Relaxed structures from a DFT study of thiophene adsorbed on bare β-Mo2N(001)

They can include metastable forms and reference structures, such as a clean host or a free molecule. Learned potentials proposed many of the starting structures, and made any amorphous part.

A slab (C4H4Mo64N32S), relaxed in r2SCAN+rVV10 with the first 48 atoms held:
105
Lattice="12.0144 0 0 0 12.0144 0 0 0 27" pbc="T T F"
Mo 3.004 0 5
Mo 9.011 0 5
Mo 0 3.004 5
Mo 6.007 3.004 5
Mo 3.004 6.007 5
Mo 9.011 6.007 5
Mo 0 9.011 5
Mo 6.007 9.011 5
N 4.505 1.502 5.111
N 10.513 1.502 5.111
N 1.502 4.505 5.111
N 7.509 4.505 5.111
N 4.505 7.509 5.111
N 10.513 7.509 5.111
N 1.502 10.513 5.111
N 7.509 10.513 5.111
Mo 0 0 5.221
Mo 6.007 0 5.221
Mo 3.004 3.004 5.221
Mo 9.011 3.004 5.221
Mo 0 6.007 5.221
Mo 6.007 6.007 5.221
Mo 3.004 9.011 5.221
Mo 9.011 9.011 5.221
Mo 1.502 1.502 6.975
Mo 7.509 1.502 6.975
Mo 4.505 4.505 6.975
Mo 10.513 4.505 6.975
Mo 1.502 7.509 6.975
Mo 7.509 7.509 6.975
Mo 4.505 10.513 6.975
Mo 10.513 10.513 6.975
N 3.004 0 7.085
N 9.011 0 7.085
N 0 3.004 7.085
N 6.007 3.004 7.085
N 3.004 6.007 7.085
N 9.011 6.007 7.085
N 0 9.011 7.085
N 6.007 9.011 7.085
Mo 4.505 1.502 7.196
Mo 10.513 1.502 7.196
Mo 1.502 4.505 7.196
Mo 7.509 4.505 7.196
Mo 4.505 7.509 7.196
Mo 10.513 7.509 7.196
Mo 1.502 10.513 7.196
Mo 7.509 10.513 7.196
Mo 5.999 0.007 8.902
N 1.498 1.502 9.079
N 7.501 1.5 9.056
N 4.505 4.507 9.081
N 10.508 4.498 9.089
N 1.51 7.514 9.09
N 7.509 7.511 9.077
N 4.507 10.519 9.058
N 10.508 10.513 9.077
Mo 2.999 3.009 9.197
Mo 8.996 2.975 9.22
Mo 0.005 6.003 9.177
Mo 6.009 6.009 9.192
Mo 3.034 9.026 9.223
Mo 9.038 8.984 9.177
Mo 12.009 12.013 9.19
Mo 9.012 0.023 9.315
Mo -0.001 2.999 9.313
Mo 6.022 2.996 9.311
Mo 3.007 6.007 9.313
Mo 9.008 6.004 9.309
Mo 0.004 9.014 9.31
Mo 5.986 9.004 9.313
Mo 3.002 11.997 9.302
Mo 7.485 10.535 10.935
N 6.028 11.994 10.888
Mo 4.541 1.457 10.996
Mo 10.531 1.498 10.98
Mo 1.5 4.507 10.984
Mo 7.517 4.521 10.976
Mo 4.51 7.486 10.981
Mo 10.524 7.498 10.981
Mo 1.482 10.505 10.975
Mo 1.509 1.516 11.062
Mo 7.521 1.578 11.148
Mo 4.492 4.504 11.064
Mo 10.507 4.511 11.075
Mo 1.494 7.513 11.076
Mo 7.511 7.514 11.062
Mo 4.422 10.503 11.143
Mo 10.505 10.512 11.062
N 9.038 8.983 11.347
N 2.996 3.014 11.379
N 9.044 3.029 11.422
N 0.005 6 11.371
N 6.013 6 11.379
N 2.975 8.975 11.419
N 0.006 12.012 11.377
C 4.623 0.299 13.234
C 7.004 0.897 13.217
C 5.588 1.331 13.22
C 5.141 10.936 13.222
S 6.966 11.072 13.345
H 3.619 0.482 13.599
H 5.345 2.316 13.606
H 7.61 1.317 14.02
H 4.745 10.279 13.996

A slab (C4H4Mo64N32S), relaxed in rev-vdW-DF2 with the first 48 atoms held:
105
Lattice="12.0456 0 0 0 12.0456 0 0 0 27.0702" pbc="T T F"
Mo 3.012 0 5.013
Mo 9.034 0 5.013
Mo 0 3.012 5.013
Mo 6.023 3.012 5.013
Mo 3.012 6.023 5.013
Mo 9.034 6.023 5.013
Mo 0 9.034 5.013
Mo 6.023 9.034 5.013
N 4.517 1.506 5.124
N 10.54 1.506 5.124
N 1.506 4.517 5.124
N 7.529 4.517 5.124
N 4.517 7.529 5.124
N 10.54 7.529 5.124
N 1.506 10.54 5.124
N 7.529 10.54 5.124
Mo 0 0 5.235
Mo 6.023 0 5.235
Mo 3.012 3.012 5.235
Mo 9.034 3.012 5.235
Mo 0 6.023 5.235
Mo 6.023 6.023 5.235
Mo 3.012 9.034 5.235
Mo 9.034 9.034 5.235
Mo 1.506 1.506 6.993
Mo 7.529 1.506 6.993
Mo 4.517 4.517 6.993
Mo 10.54 4.517 6.993
Mo 1.506 7.529 6.993
Mo 7.529 7.529 6.993
Mo 4.517 10.54 6.993
Mo 10.54 10.54 6.993
N 3.012 0 7.103
N 9.034 0 7.103
N 0 3.012 7.103
N 6.023 3.012 7.103
N 3.012 6.023 7.103
N 9.034 6.023 7.103
N 0 9.034 7.103
N 6.023 9.034 7.103
Mo 4.517 1.506 7.215
Mo 10.54 1.506 7.215
Mo 1.506 4.517 7.215
Mo 7.529 4.517 7.215
Mo 4.517 7.529 7.215
Mo 10.54 7.529 7.215
Mo 1.506 10.54 7.215
Mo 7.529 10.54 7.215
Mo 3.01 9.033 8.94
N 1.504 1.502 9.107
N 7.522 1.499 9.117
N 4.519 4.513 9.104
N 10.546 4.523 9.12
N 1.505 7.528 9.079
N 7.524 7.527 9.107
N 4.513 10.536 9.071
N 10.536 10.541 9.104
Mo 12.029 0.016 9.204
Mo 3.011 3.006 9.211
Mo 9.035 3.012 9.208
Mo 0.019 6.042 9.24
Mo 6.038 6.006 9.204
Mo 9.029 9.034 9.211
Mo 6.002 12.025 9.235
Mo 9.036 0.004 9.331
Mo 0 3.008 9.336
Mo 6.027 3.013 9.331
Mo 2.999 6.006 9.316
Mo 9.031 6.022 9.335
Mo 6.017 9.041 9.331
Mo 12.03 9.022 9.316
Mo 3.019 12.04 9.331
N 3.017 9.04 10.939
Mo 4.519 1.518 11.012
Mo 10.539 1.51 11.027
Mo 1.505 4.489 11.01
Mo 7.533 4.516 11.027
Mo 10.511 7.528 11.01
Mo 4.457 7.564 11.045
Mo 1.541 10.479 11.045
Mo 7.54 10.542 11.011
Mo 1.504 1.499 11.098
Mo 7.54 1.517 11.11
Mo 4.532 4.521 11.092
Mo 10.535 4.513 11.113
Mo 1.45 7.472 11.138
Mo 7.522 7.527 11.098
Mo 4.567 10.589 11.138
Mo 10.544 10.555 11.092
N 6.06 0.037 11.424
N 12.036 0.015 11.387
N 3.017 3.01 11.393
N 9.037 3.014 11.402
N 6.037 6.014 11.387
N 12.014 5.992 11.429
N 9.033 9.04 11.393
C 3.957 8.056 13.181
C 2.034 9.979 13.181
C 2.557 7.577 13.288
C 1.556 8.579 13.288
S 3.869 9.891 13.463
H 2.362 6.587 13.705
H 0.565 8.384 13.706
H 4.662 7.612 13.898
H 1.59 10.683 13.899

A slab (C4H4Mo64N32S), relaxed in vdW-DF2 with the first 48 atoms held:
105
Lattice="12.3616 0 0 0 12.3616 0 0 0 27.7803" pbc="T T F"
Mo 3.091 0 5.144
Mo 9.271 0 5.144
Mo 0 3.091 5.144
Mo 6.181 3.091 5.144
Mo 3.091 6.181 5.144
Mo 9.271 6.181 5.144
Mo 0 9.271 5.144
Mo 6.181 9.271 5.144
N 4.635 1.545 5.259
N 10.817 1.545 5.259
N 1.545 4.635 5.259
N 7.726 4.635 5.259
N 4.635 7.726 5.259
N 10.817 7.726 5.259
N 1.545 10.817 5.259
N 7.726 10.817 5.259
Mo 0 0 5.372
Mo 6.181 0 5.372
Mo 3.091 3.091 5.372
Mo 9.271 3.091 5.372
Mo 0 6.181 5.372
Mo 6.181 6.181 5.372
Mo 3.091 9.271 5.372
Mo 9.271 9.271 5.372
Mo 1.545 1.545 7.177
Mo 7.726 1.545 7.177
Mo 4.635 4.635 7.177
Mo 10.817 4.635 7.177
Mo 1.545 7.726 7.177
Mo 7.726 7.726 7.177
Mo 4.635 10.817 7.177
Mo 10.817 10.817 7.177
N 3.091 0 7.29
N 9.271 0 7.29
N 0 3.091 7.29
N 6.181 3.091 7.29
N 3.091 6.181 7.29
N 9.271 6.181 7.29
N 0 9.271 7.29
N 6.181 9.271 7.29
Mo 4.635 1.545 7.404
Mo 10.817 1.545 7.404
Mo 1.545 4.635 7.404
Mo 7.726 4.635 7.404
Mo 4.635 7.726 7.404
Mo 10.817 7.726 7.404
Mo 1.545 10.817 7.404
Mo 7.726 10.817 7.404
Mo 3.088 9.27 9.153
N 1.549 7.73 9.337
N 4.629 10.809 9.329
N 1.542 1.541 9.361
N 7.718 1.538 9.373
N 4.637 4.634 9.358
N 10.826 4.644 9.378
N 7.721 7.724 9.36
N 10.814 10.817 9.358
Mo 12.342 0.02 9.456
Mo 3.091 3.086 9.46
Mo 9.273 3.092 9.455
Mo 0.022 6.202 9.495
Mo 6.202 6.161 9.456
Mo 9.266 9.273 9.46
Mo 6.16 12.341 9.487
Mo 3.106 -0.001 9.623
Mo 9.278 0.008 9.621
Mo 6.188 3.097 9.621
Mo 12.359 3.084 9.625
Mo 3.072 6.164 9.611
Mo 9.264 6.176 9.625
Mo 6.181 9.287 9.621
Mo 12.346 9.254 9.611
N 3.094 9.275 11.201
Mo 4.63 1.57 11.32
Mo 10.811 1.554 11.335
Mo 1.553 4.593 11.318
Mo 7.735 4.631 11.335
Mo 10.774 7.734 11.317
Mo 4.561 7.781 11.345
Mo 1.601 10.742 11.345
Mo 7.751 10.811 11.32
Mo 1.537 1.526 11.406
Mo 7.737 1.556 11.419
Mo 10.814 4.634 11.424
Mo 4.656 4.653 11.401
Mo 1.465 7.645 11.446
Mo 7.707 7.718 11.406
Mo 10.834 10.837 11.401
Mo 4.71 10.891 11.447
N 12.347 0.02 11.697
N 6.233 0.052 11.738
N 3.096 3.089 11.698
N 9.275 3.093 11.71
N 12.316 6.136 11.746
N 6.201 6.166 11.697
N 9.27 9.277 11.698
C 4.037 8.275 13.549
C 2.094 10.218 13.549
C 2.632 7.822 13.731
C 1.641 8.813 13.731
S 3.97 10.151 13.833
H 2.437 6.824 14.106
H 0.644 8.617 14.106
H 4.751 7.84 14.247
H 1.659 10.932 14.247
